Relaxed surfaces of TeLa3Sb5Sc3 (P3m1)

Miller indices refer to the conventional cell with roughly a = 4.4 Å, c = 21.4 Å. A slab's termination, or an adsorbate's site, needn't be the most stable one. Unless it was free, the lattice is the bulk crystal's, which may come from another functional.

A (01-14) slab (12 La, 20 Sb, 12 Sc and 4 Te atoms), relaxed in r2SCAN with the first 24 atoms held:
48
Lattice="4.4041 0 0 0 26.3208 0 0 0 25.4264" pbc="T T F"
Sb 2.202 6.932 10.928
Sb 2.202 15.698 10.933
La 0 4.647 10.993
Sc 0 8.975 11.035
La 0 13.342 11.049
Sc 0 17.714 11.059
Te 2.202 2.221 11.158
Sb 2.202 10.973 11.174
Sb 2.202 19.769 11.158
Sc 0 21.785 11.284
La 0 26.115 11.325
Sb 2.202 23.829 11.39
Sb 0 9.142 14.036
Sb 0 17.909 14.041
La 2.202 6.858 14.101
Sc 2.202 11.186 14.143
La 2.202 15.553 14.157
Sc 2.202 19.925 14.167
Te 0 4.432 14.266
Sb 0 13.184 14.282
Sb 0 21.98 14.266
La 2.202 2.004 14.433
Sc 2.202 23.995 14.392
Sb 0 26.04 14.498
Sb 0 4.721 7.721
Sb 0 13.558 7.756
Sb 0 8.776 7.93
Te 0 26.289 7.89
La 2.202 2.44 7.997
La 2.202 11.158 7.986
Sb 0 17.639 8.01
Sc 2.202 6.795 8.102
Sc 2.202 15.571 8.11
Sb 0 21.601 8.135
Sc 2.202 19.589 8.339
La 2.202 23.819 8.256
Sc 0 13.415 17.112
Sc 0 22.076 17.087
La 0 9.156 17.17
La 0 17.766 17.225
Sb 2.202 11.386 17.295
Sb 2.202 20.096 17.268
Sc 0 26.114 17.316
La 0 4.178 17.43
Sb 2.202 24.097 17.428
Te 2.202 6.669 17.533
Sb 2.202 15.374 17.46
Sb 2.202 1.883 17.705

A (01-13) slab (24 La, 40 Sb, 24 Sc and 8 Te atoms), relaxed in r2SCAN with the first 34 atoms held:
96
Lattice="8.8081 0 0 -2.202 24.3096 0 0 0 29.1005" pbc="T T F"
Sb 2.202 10.485 12.319
Sb 6.606 10.485 12.319
La 0 12.85 12.498
La 4.404 12.85 12.498
Sb 2.202 15.202 12.685
Sb 6.606 15.202 12.685
Sc 0 17.185 13.068
Sc 4.404 17.185 13.068
Sb 2.202 19.211 13.428
Sb 6.606 19.211 13.428
Sc 0 21.193 13.811
Sc 4.404 21.193 13.811
Sb 2.202 23.207 14.178
Sb 6.606 23.207 14.178
La 2.202 1.173 14.405
La 6.606 1.173 14.405
Te 0 3.602 14.55
Te 4.404 3.602 14.55
La 2.202 6.029 14.696
La 6.606 6.029 14.696
Sb 0 8.303 14.924
Sb 4.404 8.303 14.924
Sc 2.202 10.316 15.291
Sc 6.606 10.316 15.291
Sb 0 12.28 15.684
Sb 4.404 12.28 15.684
La 2.202 14.645 15.864
La 6.606 14.645 15.864
Sb 0 16.997 16.05
Sb 4.404 16.997 16.05
Sc 2.202 18.98 16.433
Sc 6.606 18.98 16.433
Sb 0 21.006 16.793
Sb 4.404 21.006 16.793
Te 0 0.359 7.585
La 2.073 2.675 8.037
La 6.734 2.675 8.037
Sb 4.404 4.819 8.092
Sb -0.001 4.942 8.157
Sc 2.232 6.839 8.812
Sc 6.575 6.839 8.812
Sb 0 8.779 8.826
Sb 4.404 8.794 8.832
La 2.195 11.132 9.187
La 6.612 11.133 9.187
Sb 0 13.518 9.257
Sb 4.404 13.511 9.258
Sc 2.204 15.45 9.87
Sc 6.605 15.451 9.871
Sb 0 17.494 10.035
Sb 4.404 17.495 10.034
Sc 2.202 19.373 10.612
Sc 6.606 19.372 10.607
Sb 0.001 21.373 10.67
Sb 4.403 21.373 10.67
La 6.606 23.599 10.769
Te 2.225 1.76 11.083
Te 6.583 1.76 11.083
La 2.202 23.518 11.074
La 0 4.215 11.387
La 4.404 4.217 11.351
Sb 2.202 6.512 11.623
Sb 6.606 6.512 11.623
Sc 0 8.531 11.885
Sc 4.404 8.528 11.896
Sc 2.202 22.987 17.165
Sc 6.606 22.989 17.156
Sb 2.203 0.685 17.467
Sb 6.606 0.685 17.467
La 0 2.974 17.744
La 4.404 2.978 17.709
Te 2.176 5.436 18.028
Te 6.632 5.436 18.028
La 0 8.002 18.03
La 4.404 7.912 18.343
Sb 2.203 10.152 18.44
Sb 6.605 10.152 18.441
Sc 0 12.164 18.519
Sc 4.404 12.166 18.524
Sb 2.202 14.049 19.117
Sb 6.606 14.048 19.118
La -0.001 16.431 19.188
La 4.406 16.43 19.187
Sb 2.202 18.719 19.53
Sb 6.606 18.728 19.526
Sc 0.011 20.683 19.587
Sc 4.394 20.683 19.587
Sb 2.202 22.635 20.173
Sb 6.606 22.617 20.17
Sc 2.168 0.274 20.261
Sc 6.64 0.275 20.261
Sb 4.404 2.17 20.93
Sb 0 2.3 20.996
La 2.336 4.443 21.058
La 6.473 4.443 21.058
Te 4.404 6.767 21.515
